Relaxed surfaces of VNb8 (I4/mmm)

Miller indices refer to the conventional cell with roughly a = 3.3 Å, c = 29.3 Å. A slab's termination, or an adsorbate's site, needn't be the most stable one. Unless it was free, the lattice is the bulk crystal's, which may come from another functional.

A (110) slab (48 Nb and 6 V atoms), relaxed in r2SCAN:
54
Lattice="4.6548 0 0 -2.3274 14.6578 0 0 0 26.4169" pbc="T T F"
Nb 0 1.58 7.526
Nb 2.327 3.209 7.475
Nb 0 4.843 7.483
Nb 2.327 6.52 7.47
Nb 0 8.137 7.47
Nb 2.327 9.814 7.483
Nb 0 11.448 7.475
Nb 2.327 13.077 7.526
V 2.327 0 7.656
V 0 0 9.721
Nb 0 3.205 9.726
Nb 2.327 4.849 9.711
Nb 0 6.505 9.71
Nb 2.327 8.153 9.71
Nb 0 9.809 9.711
Nb 2.327 11.452 9.726
Nb 2.327 1.564 9.75
Nb 0 13.094 9.75
Nb 0 1.53 12.04
Nb 0 4.837 12.05
Nb 2.327 9.821 12.05
Nb 2.327 13.128 12.04
V 2.327 0 12.054
Nb 2.327 3.195 12.052
Nb 2.327 6.501 12.05
Nb 0 8.157 12.05
Nb 0 11.463 12.052
V 0 0 14.36
Nb 2.327 1.53 14.374
Nb 0 3.195 14.364
Nb 2.327 4.837 14.368
Nb 0 6.501 14.368
Nb 2.327 8.157 14.368
Nb 0 9.82 14.368
Nb 2.327 11.462 14.364
Nb 0 13.128 14.374
V 2.327 0 16.694
Nb 0 1.564 16.664
Nb 2.327 3.205 16.69
Nb 0 4.849 16.707
Nb 2.327 6.505 16.709
Nb 0 8.153 16.709
Nb 2.327 9.809 16.707
Nb 0 11.453 16.69
Nb 2.327 13.094 16.664
V 0 0 18.759
Nb 2.327 1.58 18.889
Nb 0 3.208 18.942
Nb 2.327 4.842 18.934
Nb 0 6.52 18.947
Nb 2.327 8.138 18.947
Nb 0 9.816 18.934
Nb 2.327 11.45 18.942
Nb 0 13.078 18.889

A (109) slab (80 Nb and 10 V atoms), relaxed in r2SCAN:
90
Lattice="6.5829 0 0 -1.646 20.8382 0 0 0 24.1609" pbc="T T F"
Nb 1.645 2.077 7.53
Nb 4.936 2.077 7.53
Nb 0.002 9.173 7.498
Nb 3.293 9.173 7.498
Nb 1.644 11.489 7.49
Nb 4.935 11.489 7.49
Nb 0 4.308 7.593
Nb 3.292 4.308 7.593
V 1.646 6.691 7.559
V 4.938 6.691 7.559
Nb -0.004 13.817 7.55
Nb 3.287 13.817 7.55
Nb 1.642 16.104 7.569
Nb 4.934 16.104 7.569
Nb -0.002 18.38 7.585
Nb 3.289 18.38 7.585
Nb 1.644 20.664 7.589
Nb 4.935 20.664 7.589
Nb 0 6.636 9.633
Nb 3.292 6.636 9.633
Nb 1.646 9.078 9.64
Nb 4.937 9.078 9.64
V 1.646 4.342 9.691
V 4.937 4.342 9.691
Nb -0.002 11.432 9.721
Nb 3.289 11.432 9.721
Nb -0.001 2.143 9.823
Nb 3.291 2.143 9.823
Nb 1.643 13.773 9.796
Nb 4.935 13.773 9.796
Nb -0.003 16.091 9.85
Nb 3.289 16.091 9.85
Nb 1.644 18.394 9.878
Nb 4.936 18.394 9.878
Nb -0.002 20.684 9.866
Nb 3.29 20.684 9.866
Nb 0.001 4.367 11.949
Nb 3.292 4.367 11.949
Nb 1.647 6.691 11.944
Nb 4.938 6.691 11.944
Nb 0.001 9.012 11.958
Nb 3.292 9.012 11.958
Nb 1.646 11.37 12.048
Nb 4.937 11.37 12.048
V 1.646 2.122 12.08
V 4.937 2.122 12.08
Nb 0 13.712 12.113
Nb 3.291 13.712 12.113
Nb 1.645 16.071 12.203
Nb 4.937 16.071 12.203
Nb -0.001 18.392 12.217
Nb 3.291 18.392 12.217
Nb 1.645 20.715 12.212
Nb 4.936 20.715 12.212
Nb 0.001 2.102 14.338
Nb 3.293 2.102 14.338
Nb 1.647 4.399 14.294
Nb 4.939 4.399 14.294
Nb 0.002 6.689 14.283
Nb 3.293 6.689 14.283
Nb 1.648 8.992 14.311
Nb 4.94 8.992 14.311
Nb 0.003 11.309 14.365
Nb 3.294 11.309 14.365
Nb 1.648 13.65 14.44
Nb 4.939 13.65 14.44
Nb 0 16.004 14.521
Nb 3.292 16.004 14.521
Nb 1.645 18.446 14.528
Nb 4.937 18.446 14.528
V 0 20.74 14.47
V 3.292 20.74 14.47
Nb 1.647 2.167 16.631
Nb 4.938 2.167 16.631
Nb 0.002 4.418 16.572
Nb 3.294 4.418 16.572
Nb 1.648 6.702 16.576
Nb 4.94 6.702 16.576
Nb 0.004 8.978 16.592
Nb 3.295 8.978 16.592
Nb 1.65 11.265 16.611
Nb 4.941 11.265 16.611
V -0.001 18.392 16.602
V 3.291 18.392 16.602
Nb 1.646 20.775 16.568
Nb 4.937 20.775 16.568
Nb 0.002 13.594 16.671
Nb 3.294 13.594 16.671
Nb 1.644 15.909 16.662
Nb 4.936 15.909 16.662

A (107) slab (64 Nb and 8 V atoms), relaxed in r2SCAN:
72
Lattice="6.5829 0 0 1.6455 18.643 0 0 0 24.8582" pbc="T T F"
Nb 3.299 2.91 7.612
Nb 6.59 2.91 7.612
Nb 1.651 0.719 7.795
Nb 4.943 0.719 7.795
Nb 1.649 17.057 8.09
Nb 4.941 17.057 8.09
Nb 3.291 14.832 8.396
Nb 6.582 14.832 8.396
V 1.643 12.491 8.773
V 4.935 12.491 8.773
Nb 3.29 10.205 9.012
Nb 6.582 10.205 9.012
Nb 1.644 8.032 9.115
Nb 4.936 8.032 9.115
Nb 3.292 5.832 9.355
Nb 6.583 5.832 9.355
Nb 1.65 3.407 9.643
Nb 4.942 3.407 9.643
Nb 3.295 1.049 10.017
Nb 6.587 1.049 10.017
Nb 3.293 17.335 10.335
Nb 6.584 17.335 10.335
Nb 1.644 15.033 10.591
Nb 4.936 15.033 10.591
Nb 3.29 12.667 10.873
Nb 6.581 12.667 10.873
V 1.645 10.435 11.119
V 4.936 10.435 11.119
Nb 3.291 8.283 11.446
Nb 6.583 8.283 11.446
Nb 1.646 6.033 11.65
Nb 4.937 6.033 11.65
Nb 3.293 3.746 11.953
Nb 6.584 3.746 11.953
Nb 1.647 1.359 12.272
Nb 4.939 1.359 12.272
Nb 1.644 17.622 12.586
Nb 4.936 17.622 12.586
Nb 3.29 15.235 12.905
Nb 6.582 15.235 12.905
Nb 1.646 12.948 13.209
Nb 4.937 12.948 13.209
Nb 3.292 10.698 13.412
Nb 6.583 10.698 13.412
V 1.647 8.546 13.74
V 4.938 8.546 13.74
Nb 3.293 6.314 13.985
Nb 6.585 6.314 13.985
Nb 1.647 3.948 14.267
Nb 4.939 3.948 14.267
Nb 3.29 1.646 14.523
Nb 6.582 1.646 14.523
Nb 3.288 17.932 14.841
Nb 6.579 17.932 14.841
Nb 1.641 15.574 15.215
Nb 4.933 15.574 15.215
Nb 3.291 13.149 15.503
Nb 6.583 13.149 15.503
Nb 1.647 10.949 15.743
Nb 4.939 10.949 15.743
Nb 3.293 8.776 15.846
Nb 6.584 8.776 15.846
V 1.648 6.49 16.085
V 4.94 6.49 16.085
Nb 3.292 4.149 16.462
Nb 6.584 4.149 16.462
Nb 1.642 1.925 16.768
Nb 4.934 1.925 16.768
Nb 1.64 18.262 17.063
Nb 4.932 18.262 17.063
Nb 3.284 16.071 17.247
Nb 6.575 16.071 17.247

A (001) slab (16 Nb and 2 V atoms), relaxed in r2SCAN with the first 6 atoms held:
18
Lattice="4.6548 0 0 0 4.6548 0 0 0 27.7949" pbc="T T F"
Nb 2.327 0 12.121
Nb 0 2.327 12.121
Nb 0 0 13.768
Nb 2.327 2.327 13.768
Nb 2.327 0 15.437
Nb 0 2.327 15.437
Nb 0 0 7.542
Nb 2.327 2.327 7.542
V 2.327 0 8.859
V 0 2.327 8.859
Nb 0 0 10.42
Nb 2.327 2.327 10.42
Nb 0 0 17.149
Nb 2.327 2.327 17.149
Nb 2.327 0 18.791
Nb 0 2.327 18.791
Nb 0 0 20.246
Nb 2.327 2.327 20.246

A (105) slab (64 Nb and 8 V atoms), relaxed in r2SCAN with the first 28 atoms held:
72
Lattice="6.5829 0 0 -1.6459 16.8095 0 0 0 25.9472" pbc="T T F"
Nb 0 13.046 10.939
Nb 3.291 13.046 10.939
Nb 1.646 3.409 11.191
Nb 4.937 3.409 11.191
Nb 1.646 10.808 11.57
Nb 4.937 10.808 11.57
Nb 0 1.168 11.82
Nb 3.291 1.168 11.82
Nb 0 8.567 12.199
Nb 3.291 8.567 12.199
Nb 0 15.739 12.451
Nb 3.291 15.739 12.451
Nb 1.646 6.305 12.817
Nb 4.937 6.305 12.817
V 1.646 13.587 13.13
V 4.937 13.587 13.13
Nb 0 4.059 13.443
Nb 3.291 4.059 13.443
Nb 0 11.435 13.809
Nb 3.291 11.435 13.809
Nb 1.646 1.798 14.061
Nb 4.937 1.798 14.061
Nb 1.646 9.197 14.44
Nb 4.937 9.197 14.44
Nb 1.646 16.366 14.69
Nb 4.937 16.366 14.69
Nb 0 6.956 15.069
Nb 3.291 6.956 15.069
V 1.645 16.666 7.708
V 4.937 16.666 7.708
Nb 0.004 7.205 7.969
Nb 3.296 7.205 7.969
Nb 0 14.554 8.241
Nb 3.292 14.554 8.241
Nb 1.646 5.051 8.363
Nb 4.938 5.051 8.363
Nb 1.646 12.385 8.709
Nb 4.937 12.385 8.709
Nb -0.002 2.838 8.954
Nb 3.29 2.838 8.954
Nb 0.001 10.269 9.317
Nb 3.293 10.269 9.317
Nb 1.646 0.524 9.632
Nb 4.937 0.524 9.632
Nb 1.649 7.929 9.936
Nb 4.94 7.929 9.936
V 1.646 15.144 10.289
V 4.937 15.144 10.289
Nb 0 5.647 10.573
Nb 3.292 5.647 10.573
Nb 0 14.18 15.298
Nb 3.292 14.18 15.298
Nb 1.645 4.69 15.675
Nb 4.937 4.69 15.675
V 1.646 12.024 15.898
V 4.937 12.024 15.898
Nb 0 2.419 16.338
Nb 3.292 2.419 16.338
Nb 0 9.759 16.638
Nb 3.291 9.759 16.638
Nb 1.646 0.081 16.956
Nb 4.937 0.081 16.956
Nb 1.646 7.528 17.267
Nb 4.937 7.528 17.267
Nb 1.646 14.723 17.51
Nb 4.938 14.723 17.51
Nb 0 5.321 17.842
Nb 3.291 5.321 17.842
Nb 0.001 12.485 17.786
Nb 3.292 12.485 17.786
Nb 1.645 3.143 18.296
Nb 4.936 3.143 18.296

A (112) slab (48 Nb and 6 V atoms, net moment 1.1 μB), relaxed in r2SCAN with the first 20 atoms held:
54
Lattice="4.6548 0 0 0 14.8414 0 0 0 28.3141" pbc="T T F"
Nb 2.327 4.243 11.73
Nb 0 2.62 11.987
V 2.327 1.095 12.229
Nb 0 14.411 12.472
Nb 2.327 12.789 12.729
Nb 0 11.163 12.987
Nb 2.327 9.514 13.249
Nb 0 7.882 13.508
Nb 2.327 6.233 13.77
Nb 0 4.608 14.028
Nb 2.327 2.985 14.286
V 0 1.46 14.528
Nb 2.327 14.776 14.77
Nb 0 13.154 15.028
Nb 2.327 11.528 15.286
Nb 0 9.879 15.548
Nb 2.327 8.247 15.807
Nb 0 6.598 16.069
Nb 2.327 4.973 16.327
Nb 0 3.35 16.584
Nb 0 1.824 7.795
V 2.327 0.3 7.922
Nb 0 13.663 8.076
Nb 2.327 12.01 8.246
Nb 0 10.411 8.493
Nb 2.327 8.766 8.741
Nb 0 7.169 8.962
Nb 2.327 5.53 9.196
Nb 0 3.971 9.473
Nb 2.327 2.33 9.633
V 0 0.736 9.986
Nb 2.327 14.028 10.248
Nb 0 12.384 10.463
Nb 2.327 10.761 10.705
Nb 0 9.127 10.957
Nb 2.327 7.502 11.203
Nb 0 5.87 11.464
V 2.327 1.824 16.839
Nb 0 0.294 17.062
Nb 2.327 13.513 17.328
Nb 0 11.898 17.58
Nb 2.327 10.254 17.855
Nb 0 8.619 18.088
Nb 2.327 6.98 18.311
Nb 0 5.329 18.707
Nb 2.327 3.69 18.834
V 0 2.146 18.955
Nb 2.327 0.612 19.29
Nb 0 13.841 19.557
Nb 2.327 12.232 19.81
Nb 0 10.64 20.051
Nb 2.327 8.966 20.319
Nb 0 7.432 20.539
Nb 2.327 5.816 20.616
